Relaxed structures: Fddd RuAl2(111) on F-43m YNiBi(110)

4 cells of RuAl2(111) on 3 of YNiBi(110), with [1-10] along [1-10]; the film is strained by −0.1% and −1.8% in the plane and +0.6% along its normal. The learned potential PET-MAD placed the film on the substrate, for up to three pairs of terminations. DFT then relaxed up to 6 Å on each side of the interface, with the rest of the substrate held and the rest of the film rigid, and the same atoms of each slab alone.

The interface (96 Al, 30 Bi, 30 Ni, 48 Ru and 30 Y atoms), relaxed in r2SCAN+rVV10:
234
Lattice="4.5449 0 0 0 19.2825 0 0 0 57.6" pbc="T T F"
Bi 2.272 0.04 6.689
Bi 2.272 6.468 6.689
Bi 2.272 12.895 6.689
Y 2.27 3.206 6.86
Y 2.27 9.633 6.86
Y 2.27 16.061 6.86
Ni 4.541 1.529 7.014
Ni 4.541 7.956 7.014
Ni 4.541 14.383 7.014
Y 4.544 -0.001 9.076
Bi 4.542 3.231 9.096
Ni 2.272 4.821 9.066
Y 4.544 6.426 9.076
Bi 4.542 9.659 9.096
Ni 2.272 11.249 9.066
Y 4.544 12.854 9.076
Bi 4.542 16.086 9.096
Ni 2.272 17.676 9.066
Bi 2.272 0 11.373
Ni 0 1.607 11.373
Y 2.272 3.214 11.373
Bi 2.272 6.428 11.373
Ni 0 8.034 11.373
Y 2.272 9.641 11.373
Bi 2.272 12.855 11.373
Ni 0 14.462 11.373
Y 2.272 16.069 11.373
Y 0 0 13.646
Bi 0 3.214 13.646
Ni 2.272 4.821 13.646
Y 0 6.428 13.646
Bi 0 9.641 13.646
Ni 2.272 11.248 13.646
Y 0 12.855 13.646
Bi 0 16.069 13.646
Ni 2.272 17.676 13.646
Bi 2.272 0 15.918
Ni 0 1.607 15.918
Y 2.272 3.214 15.918
Bi 2.272 6.428 15.918
Ni 0 8.034 15.918
Y 2.272 9.641 15.918
Bi 2.272 12.855 15.918
Ni 0 14.462 15.918
Y 2.272 16.069 15.918
Y 0 0 18.191
Bi 0 3.214 18.191
Ni 2.272 4.821 18.191
Y 0 6.428 18.191
Bi 0 9.641 18.191
Ni 2.272 11.248 18.191
Y 0 12.855 18.191
Bi 0 16.069 18.191
Ni 2.272 17.676 18.191
Bi 2.272 0 20.463
Ni 0 1.607 20.463
Y 2.272 3.214 20.463
Bi 2.272 6.428 20.463
Ni 0 8.034 20.463
Y 2.272 9.641 20.463
Bi 2.272 12.855 20.463
Ni 0 14.462 20.463
Y 2.272 16.069 20.463
Y 0.03 0.001 22.738
Bi 0.059 3.225 22.727
Ni 2.221 11.217 22.725
Y 4.502 12.847 22.709
Bi 0.002 16.078 22.69
Ni 2.295 17.697 22.697
Ni 2.308 4.851 22.765
Y 0.018 6.439 22.815
Bi 4.49 9.627 22.768
Bi 2.173 12.888 24.946
Ni 4.497 14.47 24.945
Y 2.267 16.069 24.908
Bi 2.344 0.06 25.017
Ni 0.097 1.588 24.952
Y 2.416 3.266 24.981
Ni 4.504 8.022 25.074
Y 2.143 9.732 25.079
Bi 2.298 6.476 25.202
Bi 0.289 3.186 27.118
Bi 0.031 16.109 27.127
Ni 2.341 17.674 27.06
Bi 4.244 9.725 27.258
Y 4.233 12.902 27.281
Y 0.107 19.261 27.514
Y 0.132 6.325 27.641
Ni 2.457 4.808 27.69
Ni 1.818 10.686 28.734
Al 3.603 3.466 29.44
Al 1.79 13.028 29.372
Al 2.633 17.851 29.365
Al 0.677 8.611 29.513
Al 2.525 6.331 29.902
Al 3.932 11.158 30.036
Al 0.346 15.964 30.06
Al 1.372 1.541 30.172
Ru 1.473 4.046 30.536
Ru 3.987 13.64 30.504
Ru 0.438 18.485 30.502
Ru 2.879 8.881 30.581
Ru 0.433 6.882 31.332
Ru 1.681 11.641 31.437
Ru 3.796 2.078 31.47
Ru 2.751 16.511 31.46
Al 1.656 14.265 31.641
Al 3.769 4.685 31.681
Al 2.714 19.085 31.657
Al 0.504 9.47 31.796
Al 2.743 7.346 32.516
Al 1.59 2.584 32.62
Al 3.95 12.187 32.564
Al 0.504 17.014 32.587
Al 1.484 5.15 32.946
Al 0.402 0.32 32.958
Al 2.751 9.932 32.99
Al 3.871 14.767 32.968
Al 1.625 12.817 33.843
Al 2.74 17.631 33.849
Al 3.844 3.173 33.854
Al 0.447 7.961 33.865
Ru 2.737 0.885 34.178
Ru 3.861 5.714 34.159
Ru 0.501 10.52 34.178
Ru 1.626 15.342 34.178
Ru 1.628 3.71 35.089
Ru 2.764 8.53 35.089
Ru 3.9 13.351 35.089
Ru 0.491 18.171 35.089
Al 0.511 1.426 35.38
Al 1.647 6.247 35.38
Al 2.784 11.067 35.38
Al 3.92 15.888 35.38
Al 3.952 4.271 36.298
Al 0.543 9.091 36.298
Al 1.679 13.912 36.298
Al 2.816 18.733 36.298
Al 2.758 2.014 36.651
Al 3.894 6.834 36.651
Al 0.485 11.655 36.651
Al 1.622 16.476 36.651
Al 0.515 0.028 37.567
Al 1.651 4.848 37.567
Al 2.787 9.669 37.567
Al 3.924 14.49 37.567
Ru 0.533 2.569 37.858
Ru 1.67 7.39 37.858
Ru 2.806 12.21 37.858
Ru 3.942 17.031 37.858
Ru 2.826 0.581 38.785
Ru 3.963 5.402 38.785
Ru 0.554 10.222 38.785
Ru 1.69 15.043 38.785
Al 2.846 3.118 39.076
Al 3.982 7.939 39.076
Al 0.574 12.759 39.076
Al 1.71 17.58 39.076
Al 0.605 1.142 39.994
Al 1.742 5.963 39.994
Al 2.878 10.783 39.994
Al 4.014 15.604 39.994
Al 0.548 3.706 40.347
Al 1.684 8.526 40.347
Al 2.82 13.347 40.347
Al 3.957 18.168 40.347
Al 2.85 1.72 41.263
Al 3.986 6.54 41.263
Al 0.577 11.361 41.263
Al 1.714 16.182 41.263
Ru 2.868 4.261 41.554
Ru 4.005 9.082 41.554
Ru 0.596 13.902 41.554
Ru 1.732 18.723 41.554
Ru 0.616 2.273 42.481
Ru 1.753 7.093 42.481
Ru 2.889 11.914 42.481
Ru 4.025 16.735 42.481
Al 0.636 4.81 42.772
Al 1.772 9.631 42.772
Al 2.908 14.451 42.772
Al 4.045 19.272 42.772
Al 2.94 2.834 43.69
Al 4.077 7.654 43.69
Al 0.668 12.475 43.69
Al 1.804 17.296 43.69
Al 1.746 0.577 44.043
Al 2.883 5.398 44.043
Al 4.019 10.218 44.043
Al 0.61 15.039 44.043
Al 0.64 3.412 44.959
Al 1.776 8.232 44.959
Al 2.912 13.053 44.959
Al 4.048 17.873 44.959
Ru 4.067 1.132 45.25
Ru 0.658 5.953 45.25
Ru 1.795 10.774 45.25
Ru 2.931 15.594 45.25
Ru 2.955 3.967 46.147
Ru 4.091 8.787 46.147
Ru 0.682 13.608 46.147
Ru 1.819 18.428 46.147
Al 1.833 1.688 46.484
Al 2.969 6.509 46.484
Al 4.105 11.33 46.484
Al 0.697 16.15 46.484
Al 0.736 4.54 47.382
Al 1.873 9.361 47.382
Al 3.009 14.182 47.382
Al 4.145 19.002 47.382
Al 4.082 2.287 47.77
Al 0.673 7.108 47.77
Al 1.809 11.928 47.77
Al 2.946 16.749 47.77
Al 1.854 0.212 48.628
Al 2.991 5.033 48.628
Al 4.127 9.854 48.628
Al 0.718 14.674 48.628
Ru 1.841 2.808 48.873
Ru 2.977 7.628 48.873
Ru 4.113 12.449 48.873
Ru 0.705 17.27 48.873
Ru 4.101 0.878 49.847
Ru 0.693 5.699 49.847
Ru 1.829 10.519 49.847
Ru 2.965 15.34 49.847
Al 4.285 3.361 50.284
Al 0.876 8.181 50.284
Al 2.013 13.002 50.284
Al 3.149 17.823 50.284
Al 1.858 1.282 50.915
Al 2.994 6.103 50.915
Al 4.13 10.924 50.915
Al 0.721 15.744 50.915

The strained slab of Fddd RuAl2(111) alone (96 Al and 48 Ru atoms), relaxed in r2SCAN+rVV10:
144
Lattice="4.5449 0 0 0 19.2825 0 0 0 34.56" pbc="T T F"
Al 3.897 3.66 6.519
Al 0.489 8.48 6.519
Al 1.625 13.301 6.519
Al 2.761 18.122 6.519
Al 1.444 1.562 7.158
Al 2.58 6.383 7.158
Al 3.717 11.203 7.158
Al 0.308 16.024 7.158
Ru 1.645 4.05 7.607
Ru 2.781 8.871 7.607
Ru 3.917 13.691 7.607
Ru 0.509 18.512 7.607
Ru 3.903 2.114 8.55
Ru 0.495 6.934 8.55
Ru 1.631 11.755 8.55
Ru 2.767 16.576 8.55
Al 3.881 4.716 8.82
Al 0.473 9.536 8.82
Al 1.609 14.357 8.82
Al 2.745 19.177 8.82
Al 1.663 2.598 9.673
Al 2.8 7.418 9.673
Al 3.936 12.239 9.673
Al 0.527 17.06 9.673
Al 0.445 0.36 10.07
Al 1.581 5.18 10.07
Al 2.717 10.001 10.07
Al 3.854 14.822 10.07
Al 3.897 3.207 10.96
Al 0.489 8.028 10.96
Al 1.625 12.848 10.96
Al 2.761 17.669 10.96
Ru 2.774 0.929 11.287
Ru 3.911 5.75 11.287
Ru 0.502 10.571 11.287
Ru 1.638 15.391 11.287
Ru 1.653 3.753 12.199
Ru 2.789 8.574 12.199
Ru 3.925 13.394 12.199
Ru 0.516 18.215 12.199
Al 0.536 1.47 12.491
Al 1.672 6.29 12.491
Al 2.808 11.111 12.491
Al 3.945 15.931 12.491
Al 3.977 4.314 13.408
Al 0.568 9.135 13.408
Al 1.704 13.955 13.408
Al 2.841 18.776 13.408
Al 2.783 2.057 13.762
Al 3.919 6.878 13.762
Al 0.51 11.698 13.762
Al 1.647 16.519 13.762
Al 0.54 0.071 14.677
Al 1.676 4.892 14.677
Al 2.812 9.713 14.677
Al 3.949 14.533 14.677
Ru 0.558 2.613 14.969
Ru 1.695 7.433 14.969
Ru 2.831 12.254 14.969
Ru 3.967 17.075 14.969
Ru 2.852 0.624 15.895
Ru 3.988 5.445 15.895
Ru 0.579 10.266 15.895
Ru 1.715 15.086 15.895
Al 2.871 3.162 16.186
Al 4.007 7.982 16.186
Al 0.599 12.803 16.186
Al 1.735 17.623 16.186
Al 0.63 1.185 17.104
Al 1.767 6.006 17.104
Al 2.903 10.827 17.104
Al 4.039 15.647 17.104
Al 0.573 3.749 17.457
Al 1.709 8.57 17.457
Al 2.845 13.39 17.457
Al 3.982 18.211 17.457
Al 2.875 1.763 18.373
Al 4.011 6.584 18.373
Al 0.602 11.405 18.373
Al 1.739 16.225 18.373
Ru 2.893 4.304 18.665
Ru 4.03 9.125 18.665
Ru 0.621 13.946 18.665
Ru 1.757 18.766 18.665
Ru 0.641 2.316 19.591
Ru 1.778 7.137 19.591
Ru 2.914 11.958 19.591
Ru 4.05 16.778 19.591
Al 4.07 0.033 19.882
Al 0.661 4.854 19.882
Al 1.797 9.674 19.882
Al 2.933 14.495 19.882
Al 2.965 2.877 20.8
Al 4.102 7.698 20.8
Al 0.693 12.519 20.8
Al 1.829 17.339 20.8
Al 1.772 0.621 21.153
Al 2.908 5.441 21.153
Al 4.044 10.262 21.153
Al 0.635 15.082 21.153
Al 0.665 3.455 22.069
Al 1.801 8.276 22.069
Al 2.937 13.096 22.069
Al 4.074 17.917 22.069
Ru 4.092 1.176 22.36
Ru 0.683 5.997 22.36
Ru 1.82 10.817 22.36
Ru 2.956 15.638 22.36
Ru 2.98 4.01 23.257
Ru 4.116 8.831 23.257
Ru 0.707 13.651 23.257
Ru 1.843 18.472 23.257
Al 1.858 1.732 23.595
Al 2.994 6.553 23.595
Al 4.13 11.373 23.595
Al 0.722 16.194 23.595
Al 0.761 4.584 24.493
Al 1.897 9.404 24.493
Al 3.034 14.225 24.493
Al 4.17 19.046 24.493
Al 4.107 2.33 24.881
Al 0.698 7.151 24.881
Al 1.834 11.972 24.881
Al 2.971 16.792 24.881
Al 1.879 0.256 25.739
Al 3.016 5.076 25.739
Al 4.152 9.897 25.739
Al 0.743 14.718 25.739
Ru 1.866 2.851 25.983
Ru 3.002 7.672 25.983
Ru 4.138 12.492 25.983
Ru 0.73 17.313 25.983
Ru 4.126 0.921 26.957
Ru 0.718 5.742 26.957
Ru 1.854 10.563 26.957
Ru 2.99 15.383 26.957
Al 4.31 3.404 27.394
Al 0.901 8.225 27.394
Al 2.038 13.046 27.394
Al 3.174 17.866 27.394
Al 1.883 1.326 28.025
Al 3.019 6.146 28.025
Al 4.155 10.967 28.025
Al 0.746 15.788 28.025
